Relaxed structures from a DFT study of the reaction Si2H6(g) → SiH3* + SiH3* (dissociative adsorption; the two halves go to facing atoms of two dimer rows) at whichever two nearby dimer atoms give the lowest path (bare Ge and bare Ge) on clean Ge(001)-2×1, strained by +1.5% in its plane

They can include metastable forms and reference structures, such as a clean host or a free molecule. Learned potentials proposed many of the starting structures, and made any amorphous part.

A slab (Ge112H38Si2), relaxed in r2SCAN+rVV10 with the first 64 atoms held:
152
Lattice="16.241 0 0 0 16.241 0 0 0 27.5" pbc="T T F"
H 2.03 0.848 6
H 6.09 0.848 6
H 10.151 0.848 6
H 14.211 0.848 6
H 2.03 3.212 6
H 6.09 3.212 6
H 10.151 3.212 6
H 14.211 3.212 6
H 2.03 4.908 6
H 6.09 4.908 6
H 10.151 4.908 6
H 14.211 4.908 6
H 2.03 7.272 6
H 6.09 7.272 6
H 10.151 7.272 6
H 14.211 7.272 6
H 2.03 8.969 6
H 6.09 8.969 6
H 10.151 8.969 6
H 14.211 8.969 6
H 2.03 11.333 6
H 6.09 11.333 6
H 10.151 11.333 6
H 14.211 11.333 6
H 2.03 13.029 6
H 6.09 13.029 6
H 10.151 13.029 6
H 14.211 13.029 6
H 2.03 15.393 6
H 6.09 15.393 6
H 10.151 15.393 6
H 14.211 15.393 6
Ge 2.03 2.03 6.987
Ge 6.09 2.03 6.987
Ge 10.151 2.03 6.987
Ge 14.211 2.03 6.987
Ge 2.03 6.09 6.987
Ge 6.09 6.09 6.987
Ge 10.151 6.09 6.987
Ge 14.211 6.09 6.987
Ge 2.03 10.151 6.987
Ge 6.09 10.151 6.987
Ge 10.151 10.151 6.987
Ge 14.211 10.151 6.987
Ge 2.03 14.211 6.987
Ge 6.09 14.211 6.987
Ge 10.151 14.211 6.987
Ge 14.211 14.211 6.987
Ge 0 2.03 8.387
Ge 4.06 2.03 8.387
Ge 8.12 2.03 8.387
Ge 12.181 2.03 8.387
Ge 0 6.09 8.387
Ge 4.06 6.09 8.387
Ge 8.12 6.09 8.387
Ge 12.181 6.09 8.387
Ge 0 10.151 8.387
Ge 4.06 10.151 8.387
Ge 8.12 10.151 8.387
Ge 12.181 10.151 8.387
Ge 0 14.211 8.387
Ge 4.06 14.211 8.387
Ge 8.12 14.211 8.387
Ge 12.181 14.211 8.387
Ge 4.113 0.003 9.772
Ge 8.1 0.002 9.776
Ge 16.221 0.001 9.782
Ge 4.079 4.062 9.79
Ge 8.065 4.061 9.786
Ge 12.192 4.057 9.784
Ge 16.175 4.061 9.778
Ge 4.116 8.118 9.774
Ge 8.101 8.119 9.781
Ge 12.231 8.126 9.79
Ge 16.22 8.121 9.786
Ge 4.074 12.18 9.782
Ge 8.079 12.18 9.78
Ge 12.219 12.182 9.769
Ge 16.18 12.18 9.779
Ge 12.237 16.237 9.782
Ge 2.06 0.004 11.078
Ge 10.166 0.002 11.08
Ge 1.992 4.064 11.08
Ge 10.123 4.062 11.096
Ge 2.063 8.119 11.079
Ge 10.16 8.107 11.1
Ge 1.997 12.178 11.083
Ge 10.154 12.168 11.067
Ge 6.108 0.019 11.259
Ge 14.235 0.001 11.279
Ge 6.071 4.076 11.288
Ge 14.18 4.066 11.274
Ge 6.108 8.098 11.264
Ge 14.233 8.12 11.28
Ge 6.076 12.173 11.261
Ge 14.191 12.176 11.281
Ge 10.222 10.163 12.446
Ge 2.029 14.214 12.446
Ge 10.225 14.196 12.42
Ge 2.028 2.032 12.451
Ge 10.16 2.021 12.464
Ge 2.029 6.092 12.458
Ge 10.128 6.077 12.471
Ge 2.029 10.147 12.456
Ge 6.083 2.036 12.727
Ge 14.211 2.035 12.721
Ge 14.187 6.09 12.729
Ge 6.065 10.137 12.695
Ge 14.195 10.144 12.733
Ge 6.047 14.219 12.681
Ge 14.214 14.214 12.726
Ge 6.117 6.096 12.76
Ge 3.958 1.913 14.042
Ge 12.093 1.928 14.05
Ge 0.094 2.157 14.04
Ge 0.081 5.965 14.035
Ge 3.97 6.223 14.045
Ge 8.212 10.016 13.96
Ge 0.087 10.271 14.033
Ge 0.099 14.087 14.037
Ge 3.952 14.342 14.044
Ge 8.19 14.252 13.961
Ge 12.085 14.317 14.031
Ge 8.207 2.202 14.05
Ge 8.264 6.039 14.056
Ge 12.072 6.259 14.055
Ge 3.963 10.013 14.051
Ge 12.078 10.009 14.057
Ge 0.993 0.003 14.812
Ge 9.211 0.094 14.814
Ge 3.061 4.072 14.811
Ge 11.176 4.095 14.791
Ge 0.982 8.116 14.809
Ge 9.075 12.136 14.787
Ge 3.069 12.174 14.806
Ge 11.556 12.173 15.164
Ge 9.012 8.075 15.28
Ge 3.396 0.009 15.633
Ge 0.659 4.064 15.623
Ge 8.793 4.103 15.603
Ge 3.383 8.114 15.64
Ge 0.667 12.176 15.617
Ge 11.59 16.236 15.616
Ge 11.561 8.136 15.698
H 6.342 8.412 17.034
Si 7.803 8.347 17.313
Si 11.842 12.194 17.531
H 13.294 12.231 17.835
H 8.212 9.627 17.954
H 11.242 10.97 18.119
H 11.186 13.392 18.113
H 8.06 7.231 18.26

A slab (Ge112H38Si2), relaxed in r2SCAN+rVV10 with the first 64 atoms held:
152
Lattice="16.241 0 0 0 16.241 0 0 0 27.5" pbc="T T F"
H 2.03 0.848 6
H 6.09 0.848 6
H 10.151 0.848 6
H 14.211 0.848 6
H 2.03 3.212 6
H 6.09 3.212 6
H 10.151 3.212 6
H 14.211 3.212 6
H 2.03 4.908 6
H 6.09 4.908 6
H 10.151 4.908 6
H 14.211 4.908 6
H 2.03 7.272 6
H 6.09 7.272 6
H 10.151 7.272 6
H 14.211 7.272 6
H 2.03 8.969 6
H 6.09 8.969 6
H 10.151 8.969 6
H 14.211 8.969 6
H 2.03 11.333 6
H 6.09 11.333 6
H 10.151 11.333 6
H 14.211 11.333 6
H 2.03 13.029 6
H 6.09 13.029 6
H 10.151 13.029 6
H 14.211 13.029 6
H 2.03 15.393 6
H 6.09 15.393 6
H 10.151 15.393 6
H 14.211 15.393 6
Ge 2.03 2.03 6.987
Ge 6.09 2.03 6.987
Ge 10.151 2.03 6.987
Ge 14.211 2.03 6.987
Ge 2.03 6.09 6.987
Ge 6.09 6.09 6.987
Ge 10.151 6.09 6.987
Ge 14.211 6.09 6.987
Ge 2.03 10.151 6.987
Ge 6.09 10.151 6.987
Ge 10.151 10.151 6.987
Ge 14.211 10.151 6.987
Ge 2.03 14.211 6.987
Ge 6.09 14.211 6.987
Ge 10.151 14.211 6.987
Ge 14.211 14.211 6.987
Ge 0 2.03 8.387
Ge 4.06 2.03 8.387
Ge 8.12 2.03 8.387
Ge 12.181 2.03 8.387
Ge 0 6.09 8.387
Ge 4.06 6.09 8.387
Ge 8.12 6.09 8.387
Ge 12.181 6.09 8.387
Ge 0 10.151 8.387
Ge 4.06 10.151 8.387
Ge 8.12 10.151 8.387
Ge 12.181 10.151 8.387
Ge 0 14.211 8.387
Ge 4.06 14.211 8.387
Ge 8.12 14.211 8.387
Ge 12.181 14.211 8.387
Ge 4.126 0 9.778
Ge 8.109 0 9.785
Ge 12.245 0 9.779
Ge 16.227 0 9.786
Ge 4.076 4.061 9.786
Ge 8.058 4.059 9.779
Ge 12.194 4.056 9.779
Ge 16.179 4.06 9.777
Ge 4.127 8.12 9.78
Ge 8.1 8.121 9.78
Ge 12.231 8.12 9.776
Ge 16.23 8.121 9.785
Ge 4.077 12.18 9.786
Ge 8.058 12.183 9.779
Ge 12.194 12.185 9.778
Ge 16.179 12.182 9.777
Ge 2.068 0 11.079
Ge 10.19 0 11.086
Ge 1.994 4.061 11.08
Ge 10.12 4.056 11.076
Ge 2.069 8.121 11.083
Ge 10.174 8.121 11.078
Ge 1.994 12.18 11.08
Ge 10.121 12.185 11.075
Ge 6.119 0 11.278
Ge 14.236 0 11.28
Ge 6.065 4.066 11.282
Ge 14.181 4.054 11.269
Ge 6.117 8.121 11.283
Ge 14.229 8.121 11.263
Ge 6.065 12.175 11.282
Ge 14.181 12.188 11.269
Ge 10.107 6.081 12.423
Ge 10.107 10.161 12.423
Ge 2.028 2.031 12.453
Ge 10.144 2.03 12.457
Ge 2.029 6.09 12.456
Ge 2.029 10.152 12.458
Ge 2.028 14.211 12.45
Ge 10.144 14.21 12.455
Ge 6.085 2.032 12.725
Ge 14.207 2.031 12.73
Ge 6.105 6.091 12.74
Ge 14.22 6.09 12.708
Ge 6.105 10.15 12.738
Ge 14.219 10.152 12.707
Ge 6.086 14.21 12.726
Ge 14.207 14.21 12.732
Ge 3.961 1.908 14.042
Ge 0.094 2.154 14.043
Ge 8.208 2.156 14.046
Ge 0.093 5.964 14.046
Ge 8.25 6.009 14.027
Ge 12.062 6.12 13.969
Ge 3.968 6.218 14.044
Ge 3.969 10.024 14.044
Ge 12.062 10.122 13.968
Ge 8.25 10.232 14.026
Ge 0.092 10.275 14.046
Ge 0.096 14.085 14.042
Ge 8.209 14.084 14.044
Ge 3.959 14.335 14.041
Ge 12.077 14.35 14.049
Ge 12.079 1.892 14.05
Ge 0.994 -0.001 14.812
Ge 9.108 0 14.819
Ge 11.124 4.016 14.826
Ge 3.064 4.065 14.814
Ge 0.991 8.12 14.815
Ge 3.064 12.177 14.814
Ge 11.123 12.226 14.826
Ge 8.817 8.121 15.202
Ge 11.328 8.121 15.232
Ge 3.394 0.001 15.628
Ge 11.511 0 15.638
Ge 0.659 4.058 15.632
Ge 8.739 4.081 15.613
Ge 3.392 8.121 15.631
Ge 0.659 12.182 15.632
Ge 8.737 12.159 15.614
H 13.808 8.147 17.225
Si 12.329 8.133 17.387
Si 8.083 8.13 17.465
H 6.597 8.195 17.484
H 11.938 6.919 18.147
H 11.915 9.345 18.139
H 8.524 6.894 18.16
H 8.629 9.311 18.182

A slab (Ge112H38Si2), relaxed in r2SCAN+rVV10 with the first 64 atoms held:
152
Lattice="16.241 0 0 0 16.241 0 0 0 27.5" pbc="T T F"
H 2.03 0.848 6
H 6.09 0.848 6
H 10.151 0.848 6
H 14.211 0.848 6
H 2.03 3.212 6
H 6.09 3.212 6
H 10.151 3.212 6
H 14.211 3.212 6
H 2.03 4.908 6
H 6.09 4.908 6
H 10.151 4.908 6
H 14.211 4.908 6
H 2.03 7.272 6
H 6.09 7.272 6
H 10.151 7.272 6
H 14.211 7.272 6
H 2.03 8.969 6
H 6.09 8.969 6
H 10.151 8.969 6
H 14.211 8.969 6
H 2.03 11.333 6
H 6.09 11.333 6
H 10.151 11.333 6
H 14.211 11.333 6
H 2.03 13.029 6
H 6.09 13.029 6
H 10.151 13.029 6
H 14.211 13.029 6
H 2.03 15.393 6
H 6.09 15.393 6
H 10.151 15.393 6
H 14.211 15.393 6
Ge 2.03 2.03 6.987
Ge 6.09 2.03 6.987
Ge 10.151 2.03 6.987
Ge 14.211 2.03 6.987
Ge 2.03 6.09 6.987
Ge 6.09 6.09 6.987
Ge 10.151 6.09 6.987
Ge 14.211 6.09 6.987
Ge 2.03 10.151 6.987
Ge 6.09 10.151 6.987
Ge 10.151 10.151 6.987
Ge 14.211 10.151 6.987
Ge 2.03 14.211 6.987
Ge 6.09 14.211 6.987
Ge 10.151 14.211 6.987
Ge 14.211 14.211 6.987
Ge 0 2.03 8.387
Ge 4.06 2.03 8.387
Ge 8.12 2.03 8.387
Ge 12.181 2.03 8.387
Ge 0 6.09 8.387
Ge 4.06 6.09 8.387
Ge 8.12 6.09 8.387
Ge 12.181 6.09 8.387
Ge 0 10.151 8.387
Ge 4.06 10.151 8.387
Ge 8.12 10.151 8.387
Ge 12.181 10.151 8.387
Ge 0 14.211 8.387
Ge 4.06 14.211 8.387
Ge 8.12 14.211 8.387
Ge 12.181 14.211 8.387
Ge 4.117 0.002 9.772
Ge 8.102 0 9.779
Ge 12.246 0 9.774
Ge 16.228 0.002 9.781
Ge 4.075 4.061 9.788
Ge 8.061 4.06 9.784
Ge 12.192 4.055 9.783
Ge 16.173 4.061 9.78
Ge 4.125 8.119 9.778
Ge 8.11 8.124 9.791
Ge 12.24 8.123 9.781
Ge 16.229 8.12 9.786
Ge 4.071 12.179 9.783
Ge 8.061 12.18 9.776
Ge 12.201 12.181 9.776
Ge 16.178 12.18 9.778
Ge 2.064 0.003 11.08
Ge 10.184 0.01 11.069
Ge 1.991 4.065 11.081
Ge 10.121 4.065 11.089
Ge 2.069 8.119 11.082
Ge 10.191 8.11 11.099
Ge 1.993 12.177 11.084
Ge 10.127 12.164 11.068
Ge 6.108 0.014 11.263
Ge 14.24 0.009 11.272
Ge 6.065 4.074 11.284
Ge 14.177 4.065 11.277
Ge 6.113 8.11 11.278
Ge 14.236 8.111 11.273
Ge 6.065 12.17 11.271
Ge 14.182 12.176 11.274
Ge 2.026 14.212 12.448
Ge 10.154 14.206 12.406
Ge 2.027 2.033 12.452
Ge 10.156 2.022 12.458
Ge 2.027 6.092 12.461
Ge 10.124 6.078 12.464
Ge 2.027 10.148 12.46
Ge 10.123 10.162 12.455
Ge 6.081 2.036 12.722
Ge 14.205 2.035 12.726
Ge 14.182 6.089 12.735
Ge 6.074 10.142 12.723
Ge 14.203 10.142 12.718
Ge 6.05 14.218 12.69
Ge 14.221 14.217 12.71
Ge 6.111 6.095 12.753
Ge 3.957 1.913 14.042
Ge 0.091 2.159 14.041
Ge 8.203 2.19 14.041
Ge 0.078 5.962 14.037
Ge 8.255 6.04 14.04
Ge 3.968 6.221 14.048
Ge 12.076 9.961 14.035
Ge 8.216 10.079 14
Ge 0.084 10.269 14.038
Ge 0.095 14.089 14.039
Ge 8.194 14.202 13.951
Ge 3.95 14.339 14.046
Ge 12.083 14.365 14
Ge 12.081 1.919 14.051
Ge 12.053 6.232 14.055
Ge 3.959 10.02 14.056
Ge 0.991 0.006 14.811
Ge 9.131 0.061 14.829
Ge 3.059 4.07 14.815
Ge 11.154 4.076 14.795
Ge 0.977 8.113 14.81
Ge 3.059 12.177 14.812
Ge 11.344 12.163 14.766
Ge 8.867 12.162 15.174
Ge 8.932 8.085 15.274
Ge 3.394 0.008 15.63
Ge 11.537 -0.001 15.629
Ge 0.655 4.063 15.628
Ge 8.767 4.1 15.596
Ge 3.375 8.117 15.64
Ge 0.653 12.177 15.624
Ge 11.49 8.11 15.686
H 6.248 8.007 16.999
Si 7.703 8.052 17.312
Si 8.428 12.438 17.497
H 7.009 12.108 17.788
H 8.68 13.864 17.831
H 8.056 6.852 18.114
H 7.959 9.262 18.137
H 9.318 11.578 18.315
